Relaxed structures from a DFT study of these cases:
- Si in place of one Ru atom in the top plane of the Ru(10-10) surface
- Si in place of one Ru atom 0.7 Å below the Ru(10-10) surface
- Si in place of one Ru atom 3.0 Å below the Ru(10-10) surface
- Si in place of one Ru atom 4.6 Å below the Ru(10-10) surface

They can include metastable forms, forms that only their symmetry keeps from distorting, and reference structures, such as a clean host or a free molecule. Many lattices were held, and may come from another functional. Learned potentials proposed many of the starting structures, and made any amorphous part.

A slab (59 Ru and 1 Si atoms), relaxed in rev-vdW-DF2 with the first 18 atoms held:
60
Lattice="8.127 0 0 0 8.5463 0 0 0 23.7" pbc="T T F"
Ru 1.355 1.068 5.5
Ru 4.064 1.068 5.5
Ru 6.772 1.068 5.5
Ru 1.355 5.341 5.5
Ru 4.064 5.341 5.5
Ru 6.772 5.341 5.5
Ru 0 3.205 6.282
Ru 2.709 3.205 6.282
Ru 5.418 3.205 6.282
Ru 0 7.478 6.282
Ru 2.709 7.478 6.282
Ru 5.418 7.478 6.282
Ru 0 1.068 7.846
Ru 2.709 1.068 7.846
Ru 5.418 1.068 7.846
Ru 0 5.341 7.846
Ru 2.709 5.341 7.846
Ru 5.418 5.341 7.846
Ru 1.355 3.205 8.6
Ru 4.063 3.205 8.597
Ru 6.773 3.205 8.597
Ru 1.354 7.478 8.599
Ru 4.063 7.478 8.592
Ru 6.773 7.478 8.592
Ru 1.355 1.065 10.183
Ru 4.064 1.071 10.18
Ru 6.772 1.071 10.18
Ru 1.355 5.345 10.183
Ru 4.064 5.339 10.18
Ru 6.772 5.339 10.18
Ru 0 3.205 10.957
Ru 2.709 3.205 10.957
Ru 5.418 3.205 10.953
Ru 0.003 7.478 10.951
Ru 2.707 7.478 10.951
Ru 5.418 7.478 10.958
Ru 2.716 1.066 12.545
Ru 5.419 1.081 12.544
Ru 8.122 1.066 12.546
Ru 2.716 5.344 12.546
Ru 5.419 5.328 12.544
Ru 8.122 5.343 12.546
Ru 1.355 3.205 13.3
Ru 4.058 3.205 13.321
Ru 6.78 3.204 13.321
Ru 1.355 7.478 13.328
Ru 4.063 7.478 13.251
Ru 6.775 7.478 13.25
Ru 4.087 1.044 14.872
Ru 6.751 1.043 14.873
Ru 1.355 1.075 14.868
Ru 1.355 5.335 14.869
Ru 4.086 5.365 14.872
Ru 6.751 5.365 14.872
Si 5.418 7.477 15.405
Ru 0.011 3.205 15.536
Ru 2.699 3.205 15.537
Ru 5.419 3.205 15.529
Ru 0.065 7.478 15.576
Ru 2.645 7.478 15.576

A slab (59 Ru and 1 Si atoms), relaxed in rev-vdW-DF2 with the first 18 atoms held:
60
Lattice="8.127 0 0 0 8.5463 0 0 0 23.7" pbc="T T F"
Ru 1.355 1.068 5.5
Ru 4.064 1.068 5.5
Ru 6.772 1.068 5.5
Ru 1.355 5.341 5.5
Ru 4.064 5.341 5.5
Ru 6.772 5.341 5.5
Ru 0 3.205 6.282
Ru 2.709 3.205 6.282
Ru 5.418 3.205 6.282
Ru 0 7.478 6.282
Ru 2.709 7.478 6.282
Ru 5.418 7.478 6.282
Ru 0 1.068 7.846
Ru 2.709 1.068 7.846
Ru 5.418 1.068 7.846
Ru 0 5.341 7.846
Ru 2.709 5.341 7.846
Ru 5.418 5.341 7.846
Ru 1.355 3.204 8.595
Ru 4.065 3.204 8.597
Ru 6.77 3.204 8.597
Ru 1.355 7.479 8.595
Ru 4.066 7.479 8.597
Ru 6.77 7.479 8.597
Ru 1.354 1.068 10.183
Ru 4.057 1.068 10.194
Ru 6.779 1.068 10.194
Ru 1.354 5.342 10.18
Ru 4.063 5.341 10.185
Ru 6.773 5.341 10.185
Ru 0.002 3.205 10.949
Ru 2.707 3.205 10.949
Ru 0.002 7.478 10.949
Ru 2.707 7.478 10.949
Ru 5.418 3.204 10.952
Ru 5.418 7.478 10.952
Ru 2.716 1.068 12.53
Ru 5.418 1.068 12.548
Ru 8.12 1.068 12.53
Ru 2.711 5.341 12.542
Ru 5.418 5.341 12.545
Ru 8.125 5.341 12.542
Ru 1.355 3.204 13.313
Ru 4.061 3.218 13.302
Ru 6.775 3.218 13.302
Ru 1.354 7.479 13.313
Ru 4.061 7.464 13.302
Ru 6.775 7.464 13.302
Si 1.354 1.068 14.918
Ru 4.074 1.068 14.862
Ru 6.761 1.068 14.862
Ru 1.354 5.341 14.858
Ru 4.072 5.341 14.878
Ru 6.764 5.341 14.878
Ru 2.717 3.197 15.522
Ru 5.418 3.196 15.548
Ru 8.118 3.196 15.522
Ru 2.717 7.486 15.522
Ru 5.418 7.486 15.548
Ru 8.118 7.486 15.522

A slab (59 Ru and 1 Si atoms), relaxed in rev-vdW-DF2 with the first 18 atoms held:
60
Lattice="8.127 0 0 0 8.5463 0 0 0 23.7" pbc="T T F"
Ru 1.355 1.068 5.5
Ru 4.064 1.068 5.5
Ru 6.772 1.068 5.5
Ru 1.355 5.341 5.5
Ru 4.064 5.341 5.5
Ru 6.772 5.341 5.5
Ru 0 3.205 6.282
Ru 2.709 3.205 6.282
Ru 5.418 3.205 6.282
Ru 0 7.478 6.282
Ru 2.709 7.478 6.282
Ru 5.418 7.478 6.282
Ru 0 1.068 7.846
Ru 2.709 1.068 7.846
Ru 5.418 1.068 7.846
Ru 0 5.341 7.846
Ru 2.709 5.341 7.846
Ru 5.418 5.341 7.846
Ru 1.355 3.2 8.593
Ru 4.063 3.207 8.593
Ru 6.771 3.2 8.593
Ru 1.355 7.483 8.593
Ru 4.064 7.476 8.592
Ru 6.772 7.483 8.593
Ru 1.369 1.069 10.19
Ru 4.064 1.069 10.177
Ru 6.759 1.069 10.189
Ru 1.357 5.342 10.177
Ru 4.064 5.342 10.176
Ru 6.771 5.342 10.177
Ru 0.001 3.214 10.955
Ru 2.71 3.214 10.95
Ru 5.418 3.214 10.95
Ru 0 7.469 10.954
Ru 2.71 7.47 10.95
Ru 5.418 7.47 10.95
Si 0.001 1.069 12.491
Ru 2.732 1.069 12.528
Ru 5.396 1.069 12.527
Ru 0.001 5.342 12.533
Ru 2.706 5.342 12.53
Ru 5.423 5.342 12.53
Ru 1.34 3.204 13.299
Ru 4.065 3.206 13.303
Ru 6.789 3.204 13.299
Ru 1.34 7.481 13.299
Ru 4.065 7.479 13.303
Ru 6.789 7.482 13.298
Ru 4.066 1.069 14.848
Ru 1.371 5.343 14.843
Ru 6.759 5.343 14.843
Ru 1.328 1.07 14.854
Ru 6.804 1.07 14.853
Ru 4.065 5.343 14.857
Ru 0.002 3.247 15.541
Ru 2.706 3.194 15.541
Ru 5.425 3.194 15.541
Ru 0.002 7.439 15.54
Ru 2.706 7.491 15.541
Ru 5.425 7.492 15.541

A slab (59 Ru and 1 Si atoms), relaxed in rev-vdW-DF2 with the first 18 atoms held:
60
Lattice="8.127 0 0 0 8.5463 0 0 0 23.7" pbc="T T F"
Ru 1.355 1.068 5.5
Ru 4.064 1.068 5.5
Ru 6.772 1.068 5.5
Ru 1.355 5.341 5.5
Ru 4.064 5.341 5.5
Ru 6.772 5.341 5.5
Ru 0 3.205 6.282
Ru 2.709 3.205 6.282
Ru 5.418 3.205 6.282
Ru 0 7.478 6.282
Ru 2.709 7.478 6.282
Ru 5.418 7.478 6.282
Ru 0 1.068 7.846
Ru 2.709 1.068 7.846
Ru 5.418 1.068 7.846
Ru 0 5.341 7.846
Ru 2.709 5.341 7.846
Ru 5.418 5.341 7.846
Ru 1.351 3.205 8.591
Ru 4.063 3.205 8.597
Ru 6.775 3.205 8.591
Ru 1.345 7.478 8.576
Ru 4.064 7.478 8.596
Ru 6.782 7.478 8.576
Ru 1.347 1.071 10.184
Ru 4.063 1.069 10.18
Ru 6.78 1.07 10.185
Ru 1.346 5.339 10.185
Ru 4.063 5.34 10.18
Ru 6.78 5.34 10.185
Si 0.001 7.479 10.924
Ru 2.706 3.205 10.954
Ru 5.42 3.205 10.954
Ru 8.126 3.205 10.952
Ru 2.737 7.478 10.953
Ru 5.39 7.478 10.953
Ru -0.001 1.077 12.532
Ru 2.707 1.08 12.537
Ru 5.42 1.08 12.538
Ru 0 5.333 12.532
Ru 2.706 5.33 12.538
Ru 5.42 5.33 12.538
Ru 1.355 3.205 13.312
Ru 4.062 3.205 13.306
Ru 6.769 3.205 13.312
Ru 1.36 7.478 13.292
Ru 4.064 7.478 13.295
Ru 6.766 7.478 13.293
Ru 1.356 1.068 14.857
Ru 4.064 1.076 14.859
Ru 6.772 1.068 14.858
Ru 1.355 5.342 14.857
Ru 4.064 5.334 14.859
Ru 6.773 5.342 14.857
Ru 0 3.205 15.541
Ru 2.706 3.205 15.549
Ru 5.42 3.205 15.55
Ru 0.001 7.478 15.533
Ru 2.699 7.478 15.513
Ru 5.428 7.478 15.514
